Relaxed point defects in ZrN2Zn (P3m1)

Each is one defect in a periodic cell, named by the atoms that it adds and removes. Nearby atoms may have rearranged, and its site needn't be the most stable one. Unless it was free, the lattice is the bulk crystal's, which may come from another functional.

Zr in place of one N atom (N35Zn18Zr19, charge +6, atomic moments summing to 0.4 μB), loosely relaxed in r2SCAN:
72
Lattice="9.8368 0 0 4.9184 8.5189 0 0 0 10.5486" pbc="T T T"
Zr 4.961 2.863 0.175
Zr 8.164 2.861 0.167
Zr 6.56 5.64 0.168
Zr 9.844 5.685 0.275
Zr 13.112 5.687 0.271
Zr 11.478 8.512 0.269
N 6.554 1.912 1.201
N 4.935 4.718 1.204
N 8.168 4.715 1.211
N 11.471 4.687 1.154
N 9.795 7.589 1.155
N 13.145 7.59 1.154
N 3.15 1.817 1.29
N 9.954 1.816 1.287
N 6.552 7.714 1.283
Zr 1.633 0.942 2.325
Zn 9.196 2.256 3.048
Zn 6.552 6.828 3.044
Zn 6.551 1.915 3.147
Zn 3.899 2.247 3.061
Zn 11.481 4.738 3.083
Zn 9.845 7.57 3.084
Zn 13.11 7.566 3.083
Zn 4.944 4.704 3.151
Zn 8.161 4.708 3.154
N 4.924 0.929 4.112
N 8.18 0.934 4.109
N 3.27 3.793 4.116
N 9.832 3.789 4.133
N 4.902 6.611 4.113
N 8.199 6.613 4.131
N 11.468 6.617 4.109
N 6.548 3.773 4.192
Zr 6.568 0.004 5.433
Zr 3.285 5.688 5.433
Zr 9.847 5.687 5.417
Zr 11.484 2.94 5.529
Zr 8.286 8.477 5.529
Zr 14.684 8.479 5.529
Zr 4.949 2.862 5.617
Zr 8.19 2.86 5.619
Zr 6.57 5.666 5.618
N 3.245 1.871 6.394
N 9.875 1.868 6.397
N 6.556 7.618 6.396
N 6.559 1.859 6.506
N 8.226 4.749 6.508
N 11.481 4.738 6.451
N 4.89 4.751 6.507
N 9.844 7.575 6.45
N 13.119 7.574 6.451
Zn 3.275 1.889 8.31
Zn 9.837 1.887 8.313
Zn 6.556 7.573 8.313
Zn 6.547 1.839 8.418
Zn 4.868 4.746 8.42
Zn 8.238 4.752 8.42
Zn 11.474 4.831 8.364
Zn 9.922 7.517 8.363
Zn 13.019 7.515 8.364
N 1.629 0.939 9.324
N 4.901 0.956 9.391
N 8.194 0.955 9.398
N 3.279 3.763 9.392
N 9.822 3.765 9.394
N 4.924 6.617 9.399
N 8.174 6.621 9.393
N 11.468 6.618 9.408
N 6.547 3.779 9.467
Zr 11.48 2.933 10.495
Zr 8.281 8.475 10.496
Zr 14.675 8.473 10.496

Zr in place of one N atom (N35Zn18Zr19, charge -2, atomic moments summing to 0.7 μB), loosely relaxed in r2SCAN:
72
Lattice="9.8368 0 0 4.9184 8.5189 0 0 0 10.5486" pbc="T T T"
Zr 0.052 0.039 0.079
Zr 3.254 0.033 0.078
Zr 1.652 2.816 0.092
Zr 6.575 0.013 0.179
Zr 4.897 2.828 0.166
Zr 8.239 2.83 0.179
Zr 3.296 5.694 0.179
Zr 6.568 5.736 0.19
Zr 9.853 5.696 0.177
N 8.21 4.74 1.142
N 11.473 4.743 1.146
N 9.839 7.571 1.14
N 13.11 7.572 1.146
N 6.557 1.862 1.158
N 4.894 4.75 1.156
N 3.339 1.926 1.274
N 9.77 1.917 1.285
N 6.549 7.505 1.297
Zr 1.636 0.942 2.29
Zn 6.555 1.895 3.083
Zn 4.928 4.726 3.082
Zn 8.145 4.695 3.074
Zn 11.473 4.743 3.066
Zn 9.872 7.55 3.056
Zn 13.065 7.54 3.06
Zn 3.709 2.147 3.172
Zn 9.427 2.141 3.199
Zn 6.565 7.093 3.219
N 5.003 0.922 4.111
N 8.088 0.942 4.119
N 3.315 3.866 4.13
N 9.756 3.884 4.137
N 4.851 6.522 4.119
N 8.245 6.492 4.135
N 11.468 6.615 4.108
N 6.534 3.77 4.162
Zr 0.009 0.002 5.306
Zr 8.231 8.499 5.345
Zr 11.479 2.886 5.371
Zr 6.568 0.002 5.488
Zr 9.839 5.683 5.465
Zr 13.123 5.698 5.481
Zr 4.942 2.861 5.559
Zr 8.189 2.855 5.564
Zr 6.568 5.661 5.576
N 3.237 1.867 6.351
N 9.865 1.87 6.362
N 11.483 4.716 6.43
N 6.556 7.606 6.362
N 9.825 7.59 6.426
N 13.145 7.595 6.414
N 6.552 1.894 6.496
N 4.912 4.727 6.499
N 8.195 4.729 6.505
Zn 3.29 1.901 8.297
Zn 9.825 1.902 8.302
Zn 6.557 7.559 8.303
Zn 6.556 1.915 8.429
Zn 4.938 4.722 8.433
Zn 8.178 4.726 8.438
Zn 11.479 4.732 8.366
Zn 9.841 7.574 8.362
Zn 13.117 7.574 8.356
N 1.636 0.949 9.219
N 8.193 0.944 9.323
N 4.917 0.951 9.318
N 3.283 3.786 9.321
N 9.828 3.783 9.333
N 4.918 6.62 9.33
N 8.189 6.624 9.332
N 11.47 6.622 9.334
N 6.553 3.784 9.366

Zr in place of one N atom (N35Zn18Zr19, charge -4, atomic moments summing to 0.7 μB), loosely relaxed in r2SCAN:
72
Lattice="9.8368 0 0 4.9184 8.5189 0 0 0 10.5486" pbc="T T T"
Zr 0.057 0.043 0.058
Zr 3.242 0.035 0.086
Zr 1.646 2.801 0.095
Zr 6.573 0.012 0.182
Zr 4.871 2.819 0.165
Zr 8.252 2.817 0.176
Zr 3.29 5.695 0.181
Zr 9.85 5.692 0.176
Zr 6.56 5.759 0.183
N 8.197 4.737 1.138
N 11.468 4.741 1.15
N 9.84 7.564 1.15
N 6.555 1.863 1.157
N 4.893 4.747 1.153
N 13.101 7.566 1.157
N 3.312 1.913 1.268
N 9.775 1.911 1.297
N 6.541 7.517 1.305
Zr 1.594 0.92 2.303
Zn 6.548 1.897 3.084
Zn 4.923 4.711 3.082
Zn 8.152 4.693 3.07
Zn 11.475 4.744 3.073
Zn 9.87 7.54 3.072
Zn 13.099 7.561 3.077
Zn 3.679 2.117 3.171
Zn 9.449 2.139 3.236
Zn 6.58 7.116 3.241
N 4.997 0.919 4.108
N 8.069 0.96 4.124
N 6.538 3.768 4.136
N 3.308 3.855 4.117
N 9.768 3.914 4.121
N 4.868 6.497 4.126
N 8.267 6.487 4.124
N 11.486 6.623 4.115
Zr 0.106 0.056 5.218
Zr 11.477 2.852 5.346
Zr 8.204 8.512 5.326
Zr 6.597 0.003 5.507
Zr 4.942 2.861 5.53
Zr 9.849 5.687 5.49
Zr 13.134 5.724 5.499
Zr 8.196 2.852 5.561
Zr 6.569 5.672 5.562
N 3.273 1.887 6.357
N 9.842 1.898 6.382
N 11.492 4.71 6.439
N 6.572 7.567 6.387
N 9.828 7.595 6.439
N 13.144 7.589 6.43
N 6.551 1.904 6.499
N 4.92 4.719 6.497
N 8.199 4.731 6.502
Zn 3.289 1.9 8.293
Zn 9.81 1.91 8.306
Zn 6.556 7.552 8.31
Zn 6.538 1.926 8.426
Zn 4.933 4.714 8.426
Zn 8.167 4.72 8.432
Zn 11.48 4.725 8.369
Zn 9.834 7.578 8.368
Zn 13.112 7.575 8.356
N 1.637 0.955 9.193
N 8.172 0.948 9.314
N 4.916 0.955 9.312
N 3.286 3.785 9.314
N 9.816 3.795 9.337
N 4.906 6.606 9.324
N 8.194 6.612 9.337
N 11.468 6.618 9.347
N 6.547 3.786 9.357

Zr in place of one Zn atom (N36Zn17Zr19, charge +1, atomic moments summing to 0.7 μB), loosely relaxed in r2SCAN:
72
Lattice="9.8368 0 0 4.9184 8.5189 0 0 0 10.5486" pbc="T T T"
Zr 1.679 2.86 0.079
Zr 8.181 2.865 0.079
Zr 4.931 8.493 0.069
Zr 3.292 0.009 0.184
Zr 6.567 0.006 0.188
Zr 4.933 2.844 0.187
Zr 3.287 5.688 0.191
Zr 6.571 5.687 0.196
Zr 9.853 5.685 0.189
N 9.838 1.888 1.041
N 3.26 1.895 1.144
N 6.578 1.892 1.147
N 6.539 7.578 1.148
N 13.136 7.58 1.148
N 4.914 4.722 1.166
N 8.199 4.701 1.155
N 11.474 4.698 1.155
N 9.835 7.564 1.151
Zn 3.332 1.929 3.076
Zn 6.51 1.926 3.08
Zr 9.828 1.882 3.068
Zn 4.92 4.733 3.097
Zn 8.136 4.745 3.087
Zn 11.55 4.748 3.085
Zn 6.553 7.51 3.076
Zn 13.124 7.5 3.076
Zn 9.843 7.585 3.075
N 1.617 0.976 4.064
N 4.911 0.958 4.061
N 8.208 0.969 4.063
N 9.834 3.723 4.068
N 3.27 3.782 4.11
N 6.557 3.783 4.111
N 4.912 6.628 4.101
N 8.192 6.624 4.078
N 11.471 6.622 4.073
Zr 3.278 0.025 5.412
Zr 6.576 0.027 5.415
Zr 4.929 2.869 5.439
Zr 9.847 5.745 5.448
Zr 9.843 0.027 5.51
Zr 3.302 5.713 5.478
Zr 6.561 5.717 5.473
Zr 1.688 2.885 5.561
Zr 8.171 2.885 5.573
N 3.295 1.885 6.431
N 6.544 1.887 6.433
N 4.92 4.735 6.434
N 8.21 4.764 6.436
N 11.461 4.763 6.434
N 6.575 7.565 6.444
N 9.841 7.585 6.42
N 13.096 7.564 6.445
N 9.837 1.918 6.452
Zn 3.307 1.847 8.36
Zn 6.529 1.844 8.363
Zn 9.838 1.877 8.368
Zn 4.917 4.717 8.368
Zn 8.205 4.757 8.368
Zn 11.466 4.756 8.366
Zn 6.593 7.529 8.363
Zn 13.075 7.53 8.363
Zn 9.837 7.561 8.356
N 1.646 0.918 9.335
N 8.177 0.915 9.341
N 9.83 3.784 9.336
N 4.912 0.927 9.365
N 3.278 3.773 9.352
N 6.546 3.77 9.352
N 4.911 6.599 9.365
N 8.193 6.605 9.379
N 11.463 6.607 9.374

Zr in place of one Zn atom (N72Zn35Zr37, charge +2), relaxed in r2SCAN:
144
Lattice="9.8368 -5.6793 -5.2743 0 11.3586 -5.2743 9.8368 5.6793 5.2743" pbc="T T T"
Zr 9.838 5.65 -10.48
Zn 9.837 1.876 -7.455
Zn 8.213 4.652 -7.467
Zn 11.46 4.655 -7.466
Zn 6.496 7.629 -7.469
Zr 9.834 7.562 -7.491
Zn 13.18 7.63 -7.471
N 9.836 -1.879 -6.499
N 8.195 0.95 -6.454
N 11.477 0.95 -6.455
N 6.566 3.796 -6.465
N 13.104 3.797 -6.465
N 4.933 6.626 -6.466
N 14.738 6.627 -6.467
N 8.253 6.656 -6.476
N 11.415 6.656 -6.476
N 9.833 9.388 -6.481
N 3.282 9.459 -6.454
N 16.39 9.459 -6.455
N 9.835 3.792 -6.437
N 6.566 9.458 -6.439
N 13.106 9.457 -6.439
Zr 8.172 -2.821 -5.213
Zr 11.504 -2.821 -5.211
Zr 6.556 0.003 -5.09
Zr 9.838 -0.009 -5.082
Zr 13.121 0.003 -5.093
Zr 4.915 2.837 -5.102
Zr 8.197 2.822 -5.096
Zr 11.479 2.822 -5.096
Zr 14.761 2.837 -5.102
Zr 3.273 5.68 -5.102
Zr 6.528 5.664 -5.111
Zr 13.147 5.663 -5.111
Zr 16.402 5.68 -5.102
Zr 1.64 8.518 -5.089
Zr 4.903 8.53 -5.096
Zr 14.772 8.53 -5.097
Zr 18.035 8.518 -5.089
Zr 3.271 11.367 -5.084
Zr 6.545 11.372 -5.098
Zr 9.838 11.396 -5.104
Zr 13.131 11.372 -5.098
Zr 16.405 11.367 -5.084
Zr 9.837 5.637 -4.958
Zr 8.16 8.541 -4.963
Zr 11.513 8.54 -4.966
N 9.837 -3.783 -4.243
N 8.2 -0.978 -4.13
N 11.474 -0.978 -4.131
N 6.557 1.887 -4.121
N 9.837 1.882 -4.12
N 13.117 1.886 -4.122
N 4.923 4.734 -4.126
N 8.173 4.724 -4.109
N 11.5 4.724 -4.109
N 14.75 4.734 -4.126
N 3.275 7.571 -4.121
N 6.541 7.552 -4.11
N 9.836 7.569 -4.072
N 13.131 7.552 -4.111
N 16.398 7.572 -4.121
N 1.615 10.428 -4.129
N 4.911 10.414 -4.121
N 8.205 10.432 -4.109
N 11.469 10.431 -4.11
N 14.762 10.414 -4.121
N 18.059 10.428 -4.129
Zn 4.904 -0.936 -2.182
Zn 8.127 -0.921 -2.194
Zn 11.557 -0.918 -2.197
Zn 14.774 -0.935 -2.182
Zn 3.308 1.877 -2.204
Zn 6.557 1.9 -2.187
Zn 9.838 1.899 -2.188
Zn 13.121 1.902 -2.187
Zn 16.367 1.877 -2.203
Zn 4.918 4.734 -2.189
Zn 8.183 4.734 -2.171
Zn 11.491 4.734 -2.172
Zn 14.758 4.735 -2.189
Zn 1.638 4.77 -2.204
Zn 18.038 4.771 -2.204
Zn 3.284 7.57 -2.187
Zn 6.551 7.563 -2.173
Zn 13.122 7.563 -2.173
Zn 16.39 7.569 -2.186
Zn 4.925 10.413 -2.19
Zn 8.205 10.426 -2.172
Zn 11.469 10.425 -2.172
Zn 14.748 10.412 -2.189
Zn 6.567 13.254 -2.187
Zn 9.838 13.257 -2.188
Zn 13.108 13.253 -2.187
Zn 9.837 7.575 -2.14
N 1.653 0.937 -1.225
N 4.923 0.942 -1.181
N 8.203 0.927 -1.191
N 11.47 0.926 -1.192
N 14.749 0.942 -1.181
N 18.019 0.937 -1.224
N 3.28 3.785 -1.203
N 6.553 3.779 -1.186
N 9.836 3.78 -1.189
N 13.119 3.779 -1.186
N 16.392 3.785 -1.202
N 4.912 6.623 -1.186
N 8.191 6.62 -1.18
N 11.481 6.62 -1.18
N 14.76 6.623 -1.185
N 6.555 9.465 -1.189
N 9.835 9.47 -1.18
N 13.116 9.465 -1.189
N 8.195 12.31 -1.185
N 11.476 12.31 -1.185
N 9.836 15.144 -1.202
Zr 4.923 2.845 0.182
Zr 8.197 2.85 0.172
Zr 11.479 2.85 0.171
Zr 14.753 2.844 0.183
Zr 6.56 5.682 0.178
Zr 9.838 5.681 0.176
Zr 13.117 5.682 0.177
Zr 8.197 8.522 0.175
Zr 11.479 8.522 0.175
Zr 9.838 11.362 0.177
N 3.253 1.902 1.144
N 9.837 1.888 1.148
N 16.421 1.902 1.145
N 8.196 4.724 1.145
N 11.478 4.724 1.144
N 6.551 7.572 1.144
N 9.837 7.57 1.137
N 13.122 7.572 1.143
N 8.192 10.414 1.144
N 11.481 10.414 1.144
N 6.555 1.893 1.152
N 13.118 1.893 1.153
N 4.916 4.729 1.157
N 14.757 4.729 1.157
N 9.837 13.252 1.158
Zn 8.169 4.72 3.072
Zn 11.507 4.72 3.071
Zn 9.838 7.574 3.058

One Zn vacancy (N72Zn35Zr36, charge -2), relaxed in r2SCAN:
143
Lattice="9.8368 -5.6793 -5.2743 0 11.3586 -5.2743 9.8368 5.6793 5.2743" pbc="T T T"
Zr 9.838 5.719 -10.335
Zn 9.837 1.905 -7.473
Zn 8.17 4.777 -7.468
Zn 11.504 4.777 -7.468
Zn 6.58 7.53 -7.467
Zn 13.096 7.533 -7.466
N 9.835 -1.889 -6.475
N 8.194 0.94 -6.479
N 11.476 0.94 -6.479
N 6.545 3.766 -6.463
N 9.835 3.781 -6.491
N 13.125 3.766 -6.464
N 4.895 6.622 -6.462
N 14.776 6.622 -6.462
N 3.272 9.464 -6.478
N 6.551 9.465 -6.49
N 13.119 9.466 -6.49
N 16.398 9.465 -6.478
N 8.094 6.567 -6.39
N 11.577 6.567 -6.39
N 9.835 9.582 -6.39
Zr 9.838 5.724 -5.241
Zr 8.233 8.503 -5.239
Zr 11.442 8.502 -5.237
Zr 8.23 -2.854 -5.064
Zr 11.446 -2.854 -5.063
Zr 6.567 0 -5.113
Zr 9.838 0.01 -5.122
Zr 13.109 0 -5.113
Zr 4.921 2.844 -5.11
Zr 14.755 2.845 -5.11
Zr 8.2 2.859 -5.104
Zr 11.476 2.859 -5.104
Zr 3.282 5.685 -5.108
Zr 16.394 5.684 -5.108
Zr 1.64 8.532 -5.114
Zr 4.933 8.517 -5.105
Zr 14.744 8.517 -5.104
Zr 18.036 8.531 -5.113
Zr 3.285 11.361 -5.123
Zr 6.571 11.354 -5.105
Zr 13.105 11.354 -5.105
Zr 16.391 11.36 -5.123
Zr 6.577 5.694 -5.045
Zr 13.098 5.695 -5.047
Zr 9.838 11.337 -5.046
N 9.837 -3.785 -4.193
N 9.836 7.57 -4.186
N 8.201 -0.931 -4.128
N 11.471 -0.931 -4.128
N 6.558 1.891 -4.133
N 9.836 1.893 -4.133
N 13.115 1.891 -4.133
N 4.883 4.71 -4.119
N 8.215 4.723 -4.129
N 11.458 4.724 -4.13
N 14.79 4.71 -4.119
N 3.278 7.572 -4.133
N 6.56 7.59 -4.129
N 13.113 7.591 -4.129
N 16.395 7.572 -4.133
N 1.655 10.405 -4.127
N 4.918 10.41 -4.133
N 8.182 10.398 -4.131
N 11.491 10.398 -4.13
N 14.755 10.41 -4.133
N 18.018 10.405 -4.127
Zn 4.926 -0.948 -2.199
Zn 8.244 -0.941 -2.193
Zn 11.429 -0.942 -2.193
Zn 14.747 -0.948 -2.199
Zn 3.265 1.905 -2.194
Zn 6.556 1.898 -2.195
Zn 9.837 1.878 -2.19
Zn 13.116 1.898 -2.195
Zn 16.408 1.905 -2.194
Zn 1.641 4.719 -2.194
Zn 4.913 4.733 -2.189
Zn 8.212 4.734 -2.199
Zn 11.462 4.734 -2.2
Zn 14.76 4.733 -2.19
Zn 18.034 4.719 -2.194
Zn 3.279 7.574 -2.195
Zn 6.563 7.587 -2.199
Zn 9.837 7.574 -2.244
Zn 13.11 7.587 -2.2
Zn 16.395 7.574 -2.195
Zn 4.904 10.423 -2.19
Zn 8.189 10.403 -2.2
Zn 11.484 10.403 -2.2
Zn 14.769 10.423 -2.19
Zn 6.558 13.254 -2.195
Zn 9.837 13.259 -2.19
Zn 13.116 13.254 -2.195
N 1.643 0.941 -1.199
N 4.913 0.948 -1.204
N 14.757 0.948 -1.204
N 18.028 0.941 -1.199
N 8.184 0.964 -1.189
N 11.486 0.964 -1.188
N 3.282 3.787 -1.197
N 6.555 3.79 -1.199
N 9.835 3.785 -1.196
N 13.115 3.79 -1.199
N 16.388 3.787 -1.198
N 4.92 6.621 -1.199
N 8.202 6.627 -1.206
N 11.468 6.627 -1.206
N 14.749 6.621 -1.199
N 6.557 9.462 -1.196
N 9.835 9.455 -1.207
N 13.113 9.462 -1.196
N 8.2 12.3 -1.2
N 11.47 12.3 -1.2
N 9.835 15.136 -1.197
Zr 4.911 2.84 0.161
Zr 8.199 2.84 0.165
Zr 11.477 2.84 0.165
Zr 14.765 2.84 0.161
Zr 6.557 5.681 0.159
Zr 9.838 5.684 0.165
Zr 13.119 5.681 0.159
Zr 8.2 8.521 0.164
Zr 11.476 8.521 0.164
Zr 9.838 11.365 0.159
N 3.29 1.88 1.147
N 6.556 1.891 1.142
N 13.117 1.891 1.141
N 16.383 1.88 1.146
N 4.917 4.731 1.137
N 8.196 4.741 1.14
N 11.477 4.741 1.14
N 14.756 4.731 1.137
N 6.565 7.565 1.14
N 9.836 7.57 1.146
N 13.107 7.565 1.14
N 8.206 10.406 1.14
N 11.467 10.406 1.14
N 9.837 13.25 1.137
N 9.836 1.933 1.154
Zn 8.213 4.742 3.08
Zn 11.461 4.742 3.08
Zn 9.838 7.575 3.09
